Relaxed structures from a DFT study of CF3 adsorbed on Ru(0001), with a full layer of H in fcc hollows

They can include metastable forms and reference structures, such as a clean host or a free molecule. Learned potentials proposed many of the starting structures, and made any amorphous part.

A slab (CF3H16Ru64), relaxed in r2SCAN+rVV10 with the first 32 atoms held:
84
Lattice="10.788 0 0 -5.394 9.3427 0 0 0 24" pbc="T T F"
Ru 0 1.557 5
Ru 2.697 1.557 5
Ru 5.394 1.557 5
Ru 8.091 1.557 5
Ru -1.349 3.893 5
Ru 1.349 3.893 5
Ru 4.045 3.893 5
Ru 6.743 3.893 5
Ru -2.697 6.229 5
Ru 0 6.229 5
Ru 2.697 6.229 5
Ru 5.394 6.229 5
Ru -4.045 8.564 5
Ru -1.349 8.564 5
Ru 1.349 8.564 5
Ru 4.045 8.564 5
Ru 1.349 0.779 7.126
Ru 4.045 0.779 7.126
Ru 6.743 0.779 7.126
Ru 9.44 0.779 7.126
Ru 0 3.114 7.126
Ru 2.697 3.114 7.126
Ru 5.394 3.114 7.126
Ru 8.091 3.114 7.126
Ru -1.349 5.45 7.126
Ru 1.349 5.45 7.126
Ru 4.045 5.45 7.126
Ru 6.743 5.45 7.126
Ru -2.697 7.786 7.126
Ru 0 7.786 7.126
Ru 2.697 7.786 7.126
Ru 5.394 7.786 7.126
Ru -0.004 1.549 9.236
Ru 8.104 1.55 9.235
Ru 2.698 1.554 9.232
Ru 5.402 1.554 9.231
Ru -1.344 3.882 9.23
Ru 1.351 3.891 9.232
Ru 4.05 3.891 9.223
Ru 6.749 3.888 9.231
Ru -2.691 6.228 9.227
Ru 0.004 6.226 9.232
Ru 2.7 6.228 9.233
Ru 5.398 6.229 9.231
Ru -4.045 8.564 9.232
Ru -1.345 8.559 9.227
Ru 1.361 8.566 9.23
Ru 4.051 8.573 9.236
Ru 1.376 0.778 11.323
Ru 4.051 0.777 11.329
Ru 6.725 0.776 11.326
Ru 0.022 3.131 11.328
Ru 2.703 3.114 11.329
Ru 5.398 3.112 11.33
Ru 8.085 3.131 11.326
Ru -1.341 5.447 11.332
Ru 1.353 5.448 11.339
Ru 4.049 5.446 11.328
Ru 6.747 5.446 11.329
Ru -2.689 7.781 11.334
Ru 0.006 7.781 11.332
Ru 2.694 7.759 11.328
Ru 5.409 7.763 11.323
Ru 9.447 0.774 11.64
H -1.346 2.429 12.334
H -5.31 9.294 12.339
H 2.618 9.295 12.335
H 1.364 2.338 12.362
H 4.057 2.336 12.365
H 6.737 2.339 12.36
H -2.696 4.675 12.368
H 0.007 4.673 12.374
H 2.71 4.664 12.369
H 5.399 4.662 12.366
H -4.028 7 12.369
H -1.342 7.003 12.369
H 1.351 7 12.374
H 4.051 6.993 12.362
H -2.682 9.332 12.369
H -0.003 9.34 12.368
C 9.443 0.776 13.783
F -0.265 1.397 14.314
F 8.365 1.402 14.312
F 4.046 8.873 14.314

A slab (CF3H16Ru64), relaxed in r2SCAN+rVV10 with the first 32 atoms held:
84
Lattice="10.788 0 0 -5.394 9.3427 0 0 0 24" pbc="T T F"
Ru 0 1.557 5
Ru 2.697 1.557 5
Ru 5.394 1.557 5
Ru 8.091 1.557 5
Ru -1.349 3.893 5
Ru 1.349 3.893 5
Ru 4.045 3.893 5
Ru 6.743 3.893 5
Ru -2.697 6.229 5
Ru 0 6.229 5
Ru 2.697 6.229 5
Ru 5.394 6.229 5
Ru -4.045 8.564 5
Ru -1.349 8.564 5
Ru 1.349 8.564 5
Ru 4.045 8.564 5
Ru 1.349 0.779 7.126
Ru 4.045 0.779 7.126
Ru 6.743 0.779 7.126
Ru 9.44 0.779 7.126
Ru 0 3.114 7.126
Ru 2.697 3.114 7.126
Ru 5.394 3.114 7.126
Ru 8.091 3.114 7.126
Ru -1.349 5.45 7.126
Ru 1.349 5.45 7.126
Ru 4.045 5.45 7.126
Ru 6.743 5.45 7.126
Ru -2.697 7.786 7.126
Ru 0 7.786 7.126
Ru 2.697 7.786 7.126
Ru 5.394 7.786 7.126
Ru 0.004 1.552 9.229
Ru 2.704 1.553 9.228
Ru 5.401 1.554 9.23
Ru 8.094 1.554 9.231
Ru -1.342 3.889 9.243
Ru 1.355 3.892 9.227
Ru 4.049 3.887 9.239
Ru 6.748 3.89 9.236
Ru -2.692 6.226 9.234
Ru 0.004 6.228 9.231
Ru 2.704 6.226 9.231
Ru 5.398 6.226 9.236
Ru -4.039 8.565 9.241
Ru -1.342 8.56 9.232
Ru 1.354 8.561 9.232
Ru 4.051 8.56 9.232
Ru 1.355 0.8 11.312
Ru 4.038 0.782 11.339
Ru 6.748 0.775 11.339
Ru 9.463 0.782 11.339
Ru 0.027 3.098 11.312
Ru 2.684 3.099 11.31
Ru 5.404 3.113 11.339
Ru 8.099 3.115 11.341
Ru -1.347 5.444 11.34
Ru 1.356 5.428 11.338
Ru 4.055 5.447 11.339
Ru 6.75 5.447 11.339
Ru -2.691 7.779 11.34
Ru 0.007 7.784 11.339
Ru 2.705 7.781 11.34
Ru 5.402 7.782 11.341
H -0.001 0.011 12.369
H 2.714 0.006 12.364
H -1.331 2.316 12.365
H 4.032 2.321 12.368
H 6.751 2.323 12.377
H -2.68 4.662 12.384
H 0.024 4.668 12.363
H 2.684 4.652 12.371
H 5.398 4.662 12.377
H -4.035 7.013 12.379
H -1.332 7.006 12.377
H 1.359 6.999 12.365
H 4.048 7.005 12.377
H 0.005 9.34 12.369
H 2.708 9.338 12.364
H 2.242 2.872 14.33
F 1.404 1.094 14.725
F 0.277 2.95 14.719
C 1.481 2.411 14.966
F 1.763 2.587 16.258

A slab (CF3H16Ru64), relaxed in r2SCAN+rVV10 with the first 32 atoms held:
84
Lattice="10.788 0 0 -5.394 9.3427 0 0 0 24" pbc="T T F"
Ru 0 1.557 5
Ru 2.697 1.557 5
Ru 5.394 1.557 5
Ru 8.091 1.557 5
Ru -1.349 3.893 5
Ru 1.349 3.893 5
Ru 4.045 3.893 5
Ru 6.743 3.893 5
Ru -2.697 6.229 5
Ru 0 6.229 5
Ru 2.697 6.229 5
Ru 5.394 6.229 5
Ru -4.045 8.564 5
Ru -1.349 8.564 5
Ru 1.349 8.564 5
Ru 4.045 8.564 5
Ru 1.349 0.779 7.126
Ru 4.045 0.779 7.126
Ru 6.743 0.779 7.126
Ru 9.44 0.779 7.126
Ru 0 3.114 7.126
Ru 2.697 3.114 7.126
Ru 5.394 3.114 7.126
Ru 8.091 3.114 7.126
Ru -1.349 5.45 7.126
Ru 1.349 5.45 7.126
Ru 4.045 5.45 7.126
Ru 6.743 5.45 7.126
Ru -2.697 7.786 7.126
Ru 0 7.786 7.126
Ru 2.697 7.786 7.126
Ru 5.394 7.786 7.126
Ru 0.004 1.552 9.228
Ru 2.704 1.553 9.226
Ru 5.401 1.554 9.231
Ru 8.094 1.554 9.232
Ru -1.342 3.889 9.243
Ru 1.355 3.892 9.228
Ru 4.049 3.887 9.239
Ru 6.747 3.89 9.235
Ru -2.692 6.226 9.236
Ru 0.005 6.227 9.232
Ru 2.704 6.226 9.231
Ru 5.398 6.227 9.237
Ru -4.039 8.565 9.241
Ru -1.342 8.56 9.232
Ru 1.354 8.561 9.233
Ru 4.051 8.56 9.231
Ru 1.355 0.799 11.312
Ru 4.037 0.783 11.339
Ru 6.748 0.774 11.339
Ru 9.463 0.782 11.338
Ru 0.027 3.099 11.312
Ru 2.684 3.099 11.309
Ru 5.405 3.113 11.339
Ru 8.099 3.115 11.341
Ru -1.345 5.444 11.341
Ru 1.356 5.428 11.338
Ru 4.055 5.447 11.34
Ru 6.75 5.446 11.339
Ru -2.69 7.778 11.34
Ru 0.007 7.783 11.34
Ru 2.705 7.78 11.34
Ru 5.402 7.781 11.341
H 0.008 0.021 12.373
H 2.705 0.015 12.369
H -1.336 2.317 12.363
H 4.037 2.323 12.366
H 6.751 2.323 12.377
H -2.68 4.662 12.383
H 0.022 4.665 12.364
H 2.689 4.651 12.367
H 5.398 4.661 12.378
H -4.035 7.01 12.378
H -1.332 7.006 12.377
H 1.359 7 12.366
H 4.048 7.005 12.378
H 0.004 9.34 12.369
H 2.709 9.337 12.365
H 2.295 2.741 14.299
F 0.323 2.736 14.657
C 1.56 3.12 15.014
F 1.585 4.458 15.053
F 1.804 2.657 16.243

A slab (CF3H16Ru64), relaxed in rev-vdW-DF2 with the first 32 atoms held:
84
Lattice="10.8452 0 0 -5.4226 9.3922 0 0 0 24.1272" pbc="T T F"
Ru 0 1.565 5.027
Ru 2.711 1.565 5.027
Ru 5.423 1.565 5.027
Ru 8.134 1.565 5.027
Ru -1.356 3.914 5.027
Ru 1.356 3.914 5.027
Ru 4.066 3.914 5.027
Ru 6.779 3.914 5.027
Ru -2.711 6.262 5.027
Ru 0 6.262 5.027
Ru 2.711 6.262 5.027
Ru 5.423 6.262 5.027
Ru -4.066 8.609 5.027
Ru -1.356 8.609 5.027
Ru 1.356 8.609 5.027
Ru 4.066 8.609 5.027
Ru 1.356 0.783 7.164
Ru 4.066 0.783 7.164
Ru 6.779 0.783 7.164
Ru 9.49 0.783 7.164
Ru 0 3.131 7.164
Ru 2.711 3.131 7.164
Ru 5.423 3.131 7.164
Ru 8.134 3.131 7.164
Ru -1.356 5.479 7.164
Ru 1.356 5.479 7.164
Ru 4.066 5.479 7.164
Ru 6.779 5.479 7.164
Ru -2.711 7.827 7.164
Ru 0 7.827 7.164
Ru 2.711 7.827 7.164
Ru 5.423 7.827 7.164
Ru -0.005 1.557 9.286
Ru 2.713 1.562 9.279
Ru 5.43 1.563 9.279
Ru 8.148 1.558 9.285
Ru -1.351 3.903 9.278
Ru 1.358 3.911 9.28
Ru 4.071 3.911 9.271
Ru 6.784 3.909 9.279
Ru -2.705 6.261 9.275
Ru 0.004 6.259 9.28
Ru 2.715 6.261 9.28
Ru 5.427 6.262 9.279
Ru -4.066 8.609 9.28
Ru -1.352 8.605 9.275
Ru 1.367 8.611 9.278
Ru 4.072 8.619 9.286
Ru 1.382 0.782 11.381
Ru 4.072 0.781 11.388
Ru 6.761 0.78 11.384
Ru 0.02 3.147 11.386
Ru 2.717 3.13 11.387
Ru 5.426 3.129 11.388
Ru 8.128 3.147 11.384
Ru -1.349 5.477 11.391
Ru 1.359 5.477 11.397
Ru 4.071 5.474 11.387
Ru 6.783 5.475 11.388
Ru -2.704 7.823 11.392
Ru 0.005 7.822 11.391
Ru 2.708 7.801 11.386
Ru 5.437 7.805 11.381
Ru 9.497 0.778 11.697
H 1.368 2.349 12.429
H 4.077 2.348 12.434
H -1.354 2.446 12.405
H 6.775 2.35 12.427
H -2.711 4.701 12.435
H 0.007 4.699 12.441
H 2.723 4.69 12.437
H 5.428 4.688 12.434
H -4.05 7.036 12.437
H -1.349 7.041 12.436
H 1.357 7.037 12.441
H 4.072 7.033 12.429
H -5.334 9.341 12.409
H 2.627 9.342 12.405
H -2.696 9.382 12.437
H -0.004 9.39 12.435
C 9.493 0.78 13.862
F -0.264 1.408 14.397
F 8.405 1.409 14.395
F 4.069 8.916 14.396

A slab (CF3H16Ru64), relaxed in vdW-DF2 with the first 32 atoms held:
84
Lattice="11.1785 0 0 -5.5893 9.6809 0 0 0 24.8688" pbc="T T F"
Ru 0 1.613 5.181
Ru 2.795 1.613 5.181
Ru 5.589 1.613 5.181
Ru 8.384 1.613 5.181
Ru -1.398 4.034 5.181
Ru 1.398 4.034 5.181
Ru 4.191 4.034 5.181
Ru 6.987 4.034 5.181
Ru -2.795 6.455 5.181
Ru 0 6.455 5.181
Ru 2.795 6.455 5.181
Ru 5.589 6.455 5.181
Ru -4.191 8.874 5.181
Ru -1.398 8.874 5.181
Ru 1.398 8.874 5.181
Ru 4.191 8.874 5.181
Ru 1.398 0.807 7.384
Ru 4.191 0.807 7.384
Ru 6.987 0.807 7.384
Ru 9.782 0.807 7.384
Ru 0 3.227 7.384
Ru 2.795 3.227 7.384
Ru 5.589 3.227 7.384
Ru 8.384 3.227 7.384
Ru -1.398 5.647 7.384
Ru 1.398 5.647 7.384
Ru 4.191 5.647 7.384
Ru 6.987 5.647 7.384
Ru -2.795 8.068 7.384
Ru 0 8.068 7.384
Ru 2.795 8.068 7.384
Ru 5.589 8.068 7.384
Ru -0.008 1.603 9.567
Ru 2.797 1.61 9.566
Ru 5.596 1.61 9.565
Ru 8.402 1.603 9.567
Ru -1.392 4.021 9.566
Ru 1.4 4.032 9.566
Ru 4.197 4.031 9.552
Ru 6.993 4.029 9.565
Ru -2.788 6.454 9.56
Ru 0.004 6.452 9.564
Ru 2.798 6.453 9.566
Ru 5.594 6.454 9.566
Ru -4.192 8.874 9.567
Ru -1.393 8.868 9.56
Ru 1.411 8.876 9.566
Ru 4.197 8.887 9.567
Ru 1.423 0.809 11.73
Ru 4.197 0.805 11.739
Ru 6.968 0.805 11.733
Ru 0.021 3.243 11.735
Ru 2.8 3.226 11.738
Ru 5.592 3.226 11.738
Ru 8.376 3.244 11.732
Ru -1.392 5.645 11.742
Ru 1.401 5.646 11.749
Ru 4.196 5.643 11.738
Ru 6.991 5.644 11.739
Ru 2.792 8.041 11.735
Ru 5.6 8.044 11.73
Ru -2.787 8.063 11.743
Ru 0.005 8.064 11.742
Ru 9.79 0.802 12.149
H -1.399 2.527 12.745
H 2.701 9.629 12.745
H 1.414 2.426 12.758
H 4.197 2.421 12.761
H 6.976 2.427 12.754
H 0.003 4.848 12.768
H 2.801 4.837 12.764
H 5.591 4.836 12.761
H -2.794 4.851 12.764
H 4.195 7.244 12.757
H -4.176 7.255 12.763
H -1.393 7.259 12.764
H 1.392 7.255 12.768
H -5.493 9.625 12.752
H -2.782 9.67 12.763
H -0.008 9.676 12.764
C 9.785 0.805 14.33
F -0.291 1.443 14.876
F 8.68 1.444 14.873
F 4.194 9.212 14.877

A slab (CF3H16Ru64), relaxed in rev-vdW-DF2 with the first 32 atoms held:
84
Lattice="10.8452 0 0 -5.4226 9.3922 0 0 0 24.1272" pbc="T T F"
Ru 0 1.565 5.027
Ru 2.711 1.565 5.027
Ru 5.423 1.565 5.027
Ru 8.134 1.565 5.027
Ru -1.356 3.914 5.027
Ru 1.356 3.914 5.027
Ru 4.066 3.914 5.027
Ru 6.779 3.914 5.027
Ru -2.711 6.262 5.027
Ru 0 6.262 5.027
Ru 2.711 6.262 5.027
Ru 5.423 6.262 5.027
Ru -4.066 8.609 5.027
Ru -1.356 8.609 5.027
Ru 1.356 8.609 5.027
Ru 4.066 8.609 5.027
Ru 1.356 0.783 7.164
Ru 4.066 0.783 7.164
Ru 6.779 0.783 7.164
Ru 9.49 0.783 7.164
Ru 0 3.131 7.164
Ru 2.711 3.131 7.164
Ru 5.423 3.131 7.164
Ru 8.134 3.131 7.164
Ru -1.356 5.479 7.164
Ru 1.356 5.479 7.164
Ru 4.066 5.479 7.164
Ru 6.779 5.479 7.164
Ru -2.711 7.827 7.164
Ru 0 7.827 7.164
Ru 2.711 7.827 7.164
Ru 5.423 7.827 7.164
Ru 0.005 1.561 9.276
Ru 2.718 1.562 9.276
Ru 5.429 1.562 9.28
Ru 8.137 1.563 9.28
Ru -1.35 3.91 9.289
Ru 1.362 3.912 9.275
Ru 4.071 3.908 9.286
Ru 6.783 3.91 9.285
Ru -2.706 6.259 9.284
Ru 0.004 6.26 9.28
Ru 2.718 6.259 9.28
Ru 5.427 6.259 9.285
Ru -4.06 8.61 9.288
Ru -1.349 8.606 9.281
Ru 1.361 8.607 9.281
Ru 4.073 8.606 9.28
Ru 1.362 0.804 11.371
Ru 4.059 0.787 11.397
Ru 6.783 0.779 11.398
Ru 9.512 0.787 11.396
Ru 0.026 3.115 11.37
Ru 2.697 3.116 11.37
Ru 5.432 3.13 11.398
Ru 8.142 3.132 11.399
Ru -1.354 5.473 11.398
Ru 1.362 5.458 11.396
Ru 4.076 5.476 11.398
Ru 6.785 5.476 11.398
Ru -2.706 7.821 11.399
Ru 0.006 7.825 11.398
Ru 2.718 7.823 11.398
Ru 5.43 7.823 11.399
H 0.004 0.015 12.438
H 2.721 0.012 12.435
H -1.331 2.333 12.434
H 4.051 2.336 12.436
H 6.786 2.337 12.444
H 0.024 4.684 12.434
H 2.699 4.676 12.438
H 5.426 4.688 12.445
H -4.058 7.048 12.446
H -1.341 7.043 12.444
H 1.365 7.036 12.433
H 4.07 7.042 12.444
H 0.004 9.39 12.437
H 2.722 9.389 12.432
H -2.697 4.689 12.45
H 2.125 2.882 14.433
F 1.35 1.104 14.994
F 0.196 2.965 15.023
C 1.434 2.442 15.169
F 1.853 2.682 16.426

A slab (CF3H16Ru64), relaxed in vdW-DF2 with the first 32 atoms held:
84
Lattice="11.1785 0 0 -5.5893 9.6809 0 0 0 24.8688" pbc="T T F"
Ru 0 1.613 5.181
Ru 2.795 1.613 5.181
Ru 5.589 1.613 5.181
Ru 8.384 1.613 5.181
Ru -1.398 4.034 5.181
Ru 1.398 4.034 5.181
Ru 4.191 4.034 5.181
Ru 6.987 4.034 5.181
Ru -2.795 6.455 5.181
Ru 0 6.455 5.181
Ru 2.795 6.455 5.181
Ru 5.589 6.455 5.181
Ru -4.191 8.874 5.181
Ru -1.398 8.874 5.181
Ru 1.398 8.874 5.181
Ru 4.191 8.874 5.181
Ru 1.398 0.807 7.384
Ru 4.191 0.807 7.384
Ru 6.987 0.807 7.384
Ru 9.782 0.807 7.384
Ru 0 3.227 7.384
Ru 2.795 3.227 7.384
Ru 5.589 3.227 7.384
Ru 8.384 3.227 7.384
Ru -1.398 5.647 7.384
Ru 1.398 5.647 7.384
Ru 4.191 5.647 7.384
Ru 6.987 5.647 7.384
Ru -2.795 8.068 7.384
Ru 0 8.068 7.384
Ru 2.795 8.068 7.384
Ru 5.589 8.068 7.384
Ru 0.005 1.609 9.559
Ru 2.802 1.609 9.559
Ru 5.597 1.61 9.565
Ru 8.387 1.611 9.565
Ru -1.391 4.03 9.577
Ru 1.404 4.032 9.558
Ru 4.196 4.028 9.573
Ru 6.992 4.03 9.57
Ru -2.789 6.451 9.568
Ru 0.004 6.452 9.565
Ru 2.802 6.451 9.565
Ru 5.593 6.452 9.57
Ru -4.185 8.874 9.576
Ru -1.39 8.87 9.566
Ru 1.403 8.871 9.569
Ru 4.198 8.87 9.565
Ru 1.402 0.839 11.719
Ru 4.182 0.812 11.747
Ru 6.99 0.805 11.75
Ru 9.805 0.812 11.747
Ru 0.036 3.206 11.717
Ru 2.771 3.208 11.718
Ru 5.602 3.224 11.75
Ru 1.405 5.624 11.747
Ru 6.993 5.645 11.748
Ru 0.004 8.066 11.75
Ru 2.803 8.062 11.749
Ru 8.387 3.228 11.752
Ru -1.398 5.645 11.751
Ru 4.2 5.648 11.751
Ru -2.786 8.058 11.751
Ru 5.594 8.062 11.752
H 0.005 0.016 12.763
H 2.797 0.011 12.756
H 5.589 0 12.764
H -1.375 2.41 12.757
H 4.169 2.415 12.762
H 6.992 2.409 12.779
H -2.784 4.834 12.779
H 0.018 4.828 12.755
H 2.78 4.814 12.767
H 5.589 4.833 12.772
H -4.186 7.267 12.773
H -1.383 7.262 12.779
H 1.403 7.254 12.758
H 4.19 7.261 12.779
H 2.802 9.679 12.757
H 2.334 2.969 15.062
F 1.458 1.162 15.327
F 0.328 3.07 15.323
C 1.534 2.495 15.628
F 1.743 2.623 16.969
